Relaxed crystal structures

KBi2CuS4 (Cmc21), relaxed in r2SCAN:
{"group": "Cmc2_1", "cell": {"a": 4.022, "b": 13.821, "c": 14.33}, "sites": [["K", "4a", 0, 0.1112, 0], ["Bi", "4a", 0, 0.3493, 0.2098], ["Bi", "4a", 0, 0.3817, 0.827], ["Cu", "4a", 0, 0.1486, 0.5262], ["S", "4a", 0, 0.0158, 0.78], ["S", "4a", 0, 0.2546, 0.373], ["S", "4a", 0, 0.2671, 0.6431], ["S", "4a", 0, 0.4289, 0.0065]]}
